Relaxed structures from a DFT study of the 1/2⟨111⟩ edge dislocation in V (Im-3m)

They can include metastable forms and reference structures, such as a clean host or a free molecule. Learned potentials proposed many of the starting structures, and made any amorphous part.

A clean dipole's atoms and cell (V609), relaxed in PBEsol:
609
Lattice="36.9516 0 0 0.4737 29.4469 -2.4168 0 0 7.2504" pbc="T T T"
V 27.043 22.955 -1.261
V 24.282 23.144 -1.266
V 21.63 23.278 -1.26
V 33.411 14.464 -1.186
V 35.831 14.618 -1.2
V 18.555 14.734 -1.209
V 16.156 14.903 -1.195
V 13.715 15.044 -1.187
V 8.674 15.149 -1.225
V 11.212 15.137 -1.196
V 28.393 18.469 -1.196
V 25.975 18.554 -1.225
V 30.808 18.634 -1.186
V 23.586 18.781 -1.226
V 33.182 18.856 -1.193
V 21.211 18.98 -1.222
V 35.57 19.029 -1.203
V 18.795 19.129 -1.211
V 1.068 19.158 -1.214
V 3.57 19.246 -1.223
V 16.316 19.232 -1.203
V 6.112 19.302 -1.227
V 8.673 19.327 -1.22
V 11.236 19.326 -1.206
V 13.79 19.296 -1.2
V 32.616 23.193 -1.154
V 35.253 23.296 -1.162
V 0.91 23.374 -1.179
V 3.506 23.432 -1.191
V 16.414 23.433 -1.24
V 19.013 23.369 -1.25
V 6.092 23.474 -1.2
V 8.672 23.496 -1.21
V 11.249 23.497 -1.223
V 13.828 23.476 -1.232
V 27.135 27.054 -1.205
V 29.745 27.083 -1.183
V 24.51 27.158 -1.226
V 32.385 27.196 -1.17
V 21.842 27.289 -1.239
V 35.062 27.32 -1.171
V 0.788 27.439 -1.18
V 19.161 27.42 -1.242
V 3.442 27.539 -1.186
V 16.5 27.531 -1.244
V 6.067 27.615 -1.191
V 13.87 27.614 -1.245
V 8.67 27.661 -1.205
V 11.265 27.662 -1.232
V 29.888 22.998 -1.12
V 3.702 4.192 -0.059
V 6.4 4.346 -0.057
V 5.757 8.46 -0.058
V 8.028 8.724 -0.137
V 25.368 20.824 -0.108
V 23.558 25.174 -0.053
V 20.866 25.324 -0.054
V 1.154 0.046 -0.001
V 16.955 0.07 -0.003
V 3.82 0.159 -0.003
V 14.293 0.189 -0.012
V 6.459 0.253 -0.001
V 9.065 0.298 -0.008
V 11.665 0.274 -0.017
V 22.356 3.913 0.041
V 24.955 3.868 0.03
V 27.542 3.854 0.011
V 30.128 3.87 -0.009
V 32.725 3.913 -0.022
V 19.737 3.987 0.046
V 35.338 3.98 -0.031
V 1.027 4.071 -0.044
V 9.063 4.442 -0.017
V 11.711 4.392 0.037
V 24.978 8.033 0.005
V 27.549 8.023 0.006
V 30.121 8.033 0.006
V 19.858 8.118 0.015
V 22.411 8.065 0.008
V 32.692 8.064 0.002
V 35.255 8.114 -0.007
V 0.844 8.184 -0.016
V 17.335 8.203 0.026
V 3.343 8.293 -0.039
V 14.866 8.335 0.041
V 25.011 12.224 -0.019
V 27.558 12.196 0
V 30.111 12.212 0.022
V 22.503 12.302 -0.021
V 32.636 12.276 0.025
V 20.047 12.422 -0.013
V 35.116 12.383 0.016
V 0.594 12.53 0.003
V 17.639 12.584 0.001
V 2.987 12.702 -0.009
V 15.254 12.762 0.007
V 5.387 12.882 -0.023
V 12.844 12.946 0.02
V 7.84 13.031 -0.026
V 10.361 13.055 0.004
V 27.569 16.378 -0.001
V 30.083 16.425 0.026
V 25.072 16.464 -0.024
V 22.653 16.645 -0.012
V 32.523 16.587 0.018
V 20.266 16.825 -0.005
V 34.919 16.765 0.006
V 0.364 16.936 -0.007
V 17.866 16.992 0.008
V 2.802 17.075 -0.02
V 15.418 17.119 0.017
V 5.29 17.176 -0.028
V 7.821 17.232 -0.022
V 10.377 17.24 0.002
V 12.919 17.204 0.018
V 27.62 20.689 -0.031
V 32.144 21.014 0.049
V 23.041 21.075 -0.044
V 20.588 21.216 -0.031
V 34.577 21.166 0.034
V 2.678 21.333 0.005
V 18.072 21.309 -0.017
V 37.084 21.268 0.014
V 5.243 21.381 -0.004
V 7.815 21.408 -0.007
V 10.386 21.415 -0.006
V 12.958 21.402 -0.006
V 15.523 21.366 -0.011
V 26.239 25.025 -0.028
V 28.884 25.001 0.027
V 18.208 25.436 -0.047
V 36.921 25.384 0.043
V 2.604 25.471 0.031
V 5.214 25.534 0.022
V 15.583 25.514 -0.041
V 7.809 25.573 0.008
V 10.394 25.584 -0.013
V 12.982 25.565 -0.032
V 28.872 29.143 0.009
V 23.652 29.231 0.015
V 26.274 29.155 0.018
V 31.483 29.198 0.004
V 20.995 29.347 0.007
V 34.128 29.297 0.006
V 36.796 29.412 0.003
V 17.085 4.093 0.053
V 14.398 4.235 0.056
V 12.509 8.558 0.086
V 10.252 8.752 0.07
V 29.854 20.747 0.134
V 31.555 25.119 0.059
V 34.251 25.268 0.058
V 8.079 6.466 1.122
V 25.198 23.066 1.137
V 24.07 1.814 1.246
V 26.672 1.773 1.23
V 29.267 1.783 1.204
V 31.873 1.834 1.192
V 21.445 1.891 1.246
V 34.503 1.914 1.188
V 0.21 2.018 1.181
V 18.789 1.998 1.244
V 2.89 2.139 1.173
V 16.109 2.127 1.242
V 5.563 2.262 1.174
V 13.436 2.26 1.23
V 8.195 2.37 1.188
V 10.804 2.372 1.21
V 26.686 5.94 1.22
V 29.264 5.944 1.209
V 21.524 5.996 1.238
V 24.108 5.957 1.231
V 31.844 5.97 1.199
V 34.432 6.014 1.19
V 18.927 6.057 1.247
V 37.03 6.075 1.178
V 2.691 6.157 1.16
V 5.334 6.266 1.15
V 24.142 10.135 1.198
V 26.698 10.11 1.206
V 29.262 10.113 1.22
V 31.822 10.143 1.226
V 21.61 10.193 1.2
V 34.358 10.204 1.22
V 19.123 10.289 1.207
V 36.852 10.298 1.211
V 2.339 10.435 1.199
V 16.693 10.43 1.218
V 4.722 10.616 1.19
V 14.316 10.619 1.222
V 7.1 10.84 1.184
V 11.936 10.85 1.222
V 9.518 10.976 1.201
V 26.718 14.293 1.197
V 29.258 14.295 1.227
V 24.207 14.373 1.184
V 31.769 14.378 1.236
V 21.755 14.509 1.19
V 34.222 14.513 1.226
V 19.351 14.674 1.203
V 36.631 14.675 1.212
V 2.078 14.847 1.195
V 16.959 14.849 1.218
V 4.505 14.997 1.183
V 14.535 15 1.228
V 6.989 15.111 1.179
V 12.052 15.115 1.227
V 9.521 15.155 1.202
V 26.782 18.498 1.195
V 29.197 18.506 1.23
V 24.376 18.701 1.189
V 31.6 18.712 1.231
V 22.004 18.919 1.193
V 33.975 18.918 1.222
V 19.609 19.085 1.203
V 36.379 19.077 1.21
V 1.896 19.192 1.199
V 17.148 19.203 1.211
V 4.414 19.268 1.192
V 6.964 19.314 1.191
V 9.528 19.33 1.202
V 12.089 19.319 1.214
V 14.636 19.278 1.216
V 28.019 22.946 1.224
V 22.509 23.24 1.158
V 19.882 23.341 1.162
V 36.124 23.324 1.248
V 1.777 23.395 1.233
V 4.369 23.448 1.223
V 17.279 23.415 1.174
V 6.953 23.484 1.214
V 9.531 23.499 1.202
V 12.108 23.493 1.191
V 14.689 23.464 1.182
V 28.005 27.045 1.22
V 25.39 27.115 1.198
V 30.621 27.118 1.239
V 22.735 27.244 1.181
V 33.276 27.238 1.248
V 20.055 27.377 1.176
V 35.956 27.361 1.243
V 1.675 27.475 1.234
V 17.384 27.497 1.174
V 4.32 27.567 1.229
V 6.937 27.633 1.223
V 14.743 27.59 1.172
V 9.535 27.667 1.203
V 12.131 27.651 1.178
V 16.316 6.143 1.259
V 13.671 6.264 1.262
V 10.923 6.469 1.278
V 30.821 23.078 1.281
V 33.498 23.231 1.26
V 6.533 8.543 2.33
V 8.793 8.755 2.319
V 26.113 20.736 2.288
V 17.846 0.028 2.416
V 2.044 0.085 2.415
V 4.703 0.193 2.414
V 15.178 0.151 2.408
V 7.331 0.273 2.415
V 9.931 0.298 2.405
V 12.537 0.252 2.4
V 25.818 3.86 2.441
V 28.403 3.856 2.42
V 30.992 3.881 2.402
V 33.594 3.933 2.392
V 36.215 4.007 2.382
V 1.915 4.107 2.368
V 4.601 4.239 2.356
V 7.291 4.39 2.366
V 9.94 4.443 2.417
V 25.835 8.027 2.422
V 28.406 8.024 2.423
V 30.978 8.041 2.422
V 20.707 8.098 2.429
V 23.266 8.052 2.423
V 33.548 8.079 2.417
V 36.106 8.134 2.407
V 1.683 8.215 2.394
V 18.173 8.169 2.437
V 4.161 8.338 2.372
V 25.856 12.209 2.402
V 28.41 12.197 2.426
V 30.957 12.228 2.442
V 23.334 12.271 2.395
V 33.468 12.308 2.439
V 20.86 12.377 2.401
V 35.931 12.427 2.43
V 18.437 12.526 2.413
V 1.394 12.586 2.414
V 16.049 12.702 2.422
V 3.785 12.76 2.405
V 6.196 12.94 2.388
V 13.653 12.887 2.433
V 11.198 13.034 2.431
V 8.676 13.053 2.4
V 25.895 16.42 2.397
V 28.412 16.378 2.426
V 30.905 16.471 2.445
V 23.453 16.581 2.4
V 33.324 16.649 2.429
V 21.061 16.765 2.409
V 35.715 16.823 2.42
V 18.67 16.94 2.421
V 1.171 16.987 2.404
V 3.626 17.113 2.394
V 16.239 17.081 2.431
V 6.129 17.2 2.389
V 8.672 17.239 2.402
V 11.228 17.234 2.426
V 13.757 17.181 2.436
V 23.835 21.009 2.367
V 21.415 21.175 2.379
V 35.406 21.205 2.443
V 0.977 21.293 2.428
V 16.375 21.349 2.403
V 18.914 21.284 2.397
V 3.532 21.351 2.418
V 6.1 21.392 2.411
V 8.672 21.412 2.409
V 11.244 21.413 2.411
V 13.814 21.392 2.409
V 27.125 25 2.408
V 24.458 25.116 2.368
V 21.76 25.278 2.361
V 19.089 25.402 2.368
V 3.476 25.495 2.445
V 6.081 25.55 2.435
V 16.455 25.492 2.374
V 8.671 25.58 2.418
V 11.256 25.581 2.396
V 13.847 25.551 2.381
V 27.141 29.142 2.432
V 24.53 29.199 2.435
V 29.739 29.156 2.423
V 32.361 29.229 2.422
V 21.884 29.306 2.426
V 35.015 29.335 2.423
V 19.212 29.432 2.418
V 23.224 3.895 2.455
V 20.614 3.959 2.461
V 17.973 4.054 2.468
V 15.297 4.184 2.474
V 12.6 4.347 2.463
V 15.681 8.285 2.455
V 13.278 8.467 2.472
V 11.014 8.729 2.537
V 28.339 20.684 2.477
V 30.597 20.845 2.521
V 32.943 21.074 2.461
V 29.772 25.029 2.462
V 32.455 25.173 2.479
V 35.144 25.311 2.47
V 0.851 25.416 2.455
V 26.127 22.991 3.546
V 27.537 1.77 3.637
V 30.134 1.796 3.615
V 32.747 1.858 3.608
V 35.386 1.946 3.603
V 1.102 2.057 3.595
V 3.783 2.179 3.588
V 6.444 2.3 3.595
V 11.677 2.342 3.634
V 9.064 2.39 3.611
V 24.968 5.949 3.644
V 27.545 5.939 3.633
V 30.123 5.95 3.622
V 32.706 5.983 3.613
V 35.297 6.033 3.603
V 0.948 6.1 3.589
V 3.568 6.189 3.574
V 6.228 6.323 3.559
V 8.999 6.49 3.575
V 24.992 10.123 3.616
V 27.553 10.108 3.628
V 30.117 10.12 3.64
V 22.45 10.17 3.616
V 32.67 10.16 3.641
V 35.195 10.231 3.635
V 0.721 10.339 3.624
V 19.946 10.252 3.621
V 17.495 10.378 3.63
V 3.135 10.49 3.611
V 15.107 10.551 3.638
V 5.511 10.688 3.602
V 12.736 10.777 3.641
V 7.907 10.905 3.6
V 10.324 10.96 3.631
V 25.038 14.338 3.602
V 27.564 14.284 3.624
V 22.565 14.46 3.604
V 20.149 14.617 3.615
V 35.028 14.564 3.639
V 0.478 14.734 3.623
V 17.758 14.793 3.63
V 2.883 14.9 3.607
V 5.326 15.04 3.596
V 15.349 14.953 3.642
V 7.829 15.135 3.6
V 12.887 15.084 3.646
V 10.368 15.151 3.629
V 27.587 18.465 3.624
V 25.17 18.623 3.608
V 30.005 18.566 3.647
V 32.391 18.788 3.644
V 22.797 18.853 3.609
V 20.415 19.035 3.616
V 34.77 18.977 3.636
V 37.196 19.12 3.623
V 2.731 19.221 3.613
V 17.974 19.169 3.626
V 5.261 19.287 3.607
V 7.818 19.322 3.61
V 10.382 19.329 3.623
V 12.941 19.309 3.633
V 15.478 19.257 3.632
V 23.392 23.198 3.571
V 20.753 23.311 3.575
V 2.642 23.415 3.646
V 15.551 23.45 3.596
V 18.145 23.393 3.588
V 5.231 23.462 3.636
V 7.813 23.491 3.627
V 10.391 23.499 3.615
V 12.968 23.486 3.604
V 26.265 27.08 3.622
V 28.875 27.057 3.645
V 23.626 27.199 3.602
V 20.949 27.333 3.593
V 2.56 27.509 3.649
V 18.271 27.46 3.591
V 5.195 27.593 3.645
V 7.804 27.649 3.635
V 12.999 27.634 3.591
V 15.62 27.562 3.589
V 10.4 27.668 3.61
V 24.94 1.795 3.66
V 22.324 1.861 3.663
V 19.678 1.959 3.661
V 17.003 2.083 3.659
V 14.324 2.217 3.652
V 19.794 6.034 3.66
V 22.386 5.981 3.653
V 17.19 6.112 3.673
V 14.557 6.218 3.676
V 11.842 6.413 3.702
V 30.1 14.314 3.65
V 32.593 14.419 3.651
V 28.972 22.956 3.697
V 31.728 23.146 3.686
V 34.377 23.265 3.676
V 36.993 23.35 3.659
V 31.5 27.157 3.66
V 34.168 27.28 3.664
V 36.849 27.401 3.656
V 7.278 8.649 4.708
V 26.874 20.691 4.731
V 0.263 0.006 4.835
V 2.933 0.123 4.831
V 16.065 0.112 4.828
V 5.583 0.225 4.832
V 13.412 0.224 4.819
V 8.2 0.29 4.829
V 10.796 0.291 4.819
V 29.265 3.861 4.83
V 31.858 3.896 4.815
V 0.143 4.037 4.794
V 34.465 3.955 4.806
V 2.807 4.148 4.779
V 5.502 4.293 4.774
V 8.178 4.426 4.798
V 24.121 8.041 4.839
V 26.692 8.024 4.839
V 29.264 8.028 4.84
V 21.558 8.08 4.844
V 31.835 8.051 4.838
V 34.402 8.095 4.83
V 36.952 8.157 4.821
V 2.516 8.252 4.803
V 4.964 8.393 4.786
V 9.527 8.747 4.817
V 24.17 12.245 4.812
V 26.706 12.2 4.826
V 21.679 12.338 4.815
V 19.239 12.472 4.824
V 36.741 12.477 4.842
V 2.191 12.644 4.827
V 16.844 12.643 4.837
V 4.584 12.821 4.817
V 14.456 12.825 4.845
V 7.013 12.992 4.803
V 9.518 13.062 4.827
V 26.728 16.391 4.822
V 24.258 16.52 4.812
V 21.856 16.706 4.825
V 34.122 16.708 4.842
V 19.47 16.883 4.832
V 36.513 16.881 4.832
V 1.984 17.033 4.817
V 17.055 17.039 4.846
V 4.455 17.146 4.808
V 6.974 17.219 4.808
V 9.525 17.242 4.827
V 12.075 17.222 4.848
V 24.616 20.928 4.763
V 22.235 21.129 4.791
V 1.827 21.314 4.841
V 17.225 21.331 4.818
V 19.754 21.253 4.809
V 4.387 21.367 4.832
V 6.957 21.401 4.827
V 9.529 21.415 4.827
V 12.101 21.408 4.828
V 14.669 21.38 4.825
V 28.004 24.993 4.842
V 25.351 25.067 4.791
V 22.658 25.229 4.777
V 19.976 25.365 4.782
V 14.714 25.534 4.794
V 17.33 25.465 4.789
V 6.945 25.563 4.847
V 9.533 25.584 4.828
V 12.119 25.574 4.807
V 28.006 29.139 4.846
V 30.609 29.175 4.838
V 22.77 29.268 4.846
V 33.243 29.262 4.839
V 20.104 29.389 4.837
V 35.905 29.373 4.838
V 21.486 3.935 4.877
V 24.09 3.88 4.869
V 26.68 3.855 4.852
V 18.857 4.019 4.882
V 16.193 4.136 4.889
V 13.498 4.293 4.885
V 10.823 4.428 4.853
V 19.014 8.141 4.85
V 16.505 8.242 4.866
V 14.067 8.394 4.877
V 29.262 12.202 4.85
V 31.799 12.25 4.86
V 34.295 12.344 4.853
V 12.026 12.997 4.853
V 29.252 16.394 4.853
V 31.718 16.527 4.858
V 14.59 17.153 4.852
V 31.358 20.94 4.901
V 33.753 21.124 4.875
V 36.243 21.239 4.852
V 30.659 25.069 4.889
V 33.354 25.223 4.895
V 36.035 25.35 4.881
V 1.729 25.445 4.868
V 4.346 25.516 4.859
V 25.404 29.175 4.853
V 11.768 8.663 4.954
V 29.096 20.694 4.955
V 28.402 1.774 6.045
V 31.002 1.814 6.028
V 33.623 1.885 6.023
V 36.273 1.981 6.018
V 1.996 2.098 6.009
V 4.675 2.222 6.006
V 7.322 2.34 6.017
V 9.935 2.391 6.036
V 28.404 5.94 6.046
V 30.984 5.959 6.036
V 33.569 5.998 6.026
V 1.817 6.128 5.999
V 36.163 6.053 6.016
V 4.449 6.225 5.989
V 7.154 6.404 5.957
V 25.845 10.115 6.036
V 28.407 10.109 6.049
V 20.775 10.22 6.035
V 23.294 10.151 6.032
V 18.304 10.331 6.044
V 36.026 10.262 6.048
V 1.534 10.384 6.037
V 3.929 10.551 6.026
V 6.302 10.767 6.017
V 8.713 10.954 6.021
V 25.876 14.311 6.023
V 23.382 14.415 6.019
V 20.95 14.562 6.027
V 1.277 14.792 6.034
V 3.691 14.95 6.02
V 6.155 15.079 6.011
V 23.198 1.836 6.08
V 25.807 1.781 6.071
V 20.563 1.923 6.079
V 17.897 2.039 6.077
V 15.216 2.171 6.073
V 12.555 2.301 6.058
V 25.827 5.943 6.058
V 20.66 6.014 6.074
V 23.248 5.968 6.067
V 18.059 6.083 6.085
V 15.438 6.178 6.092
V 12.773 6.329 6.103
V 9.991 6.489 6.065
V 30.97 10.13 6.059
V 33.516 10.18 6.056
V 15.899 10.488 6.054
V 13.526 10.695 6.058
V 11.129 10.914 6.055
V 28.411 14.285 6.051
V 30.937 14.342 6.07
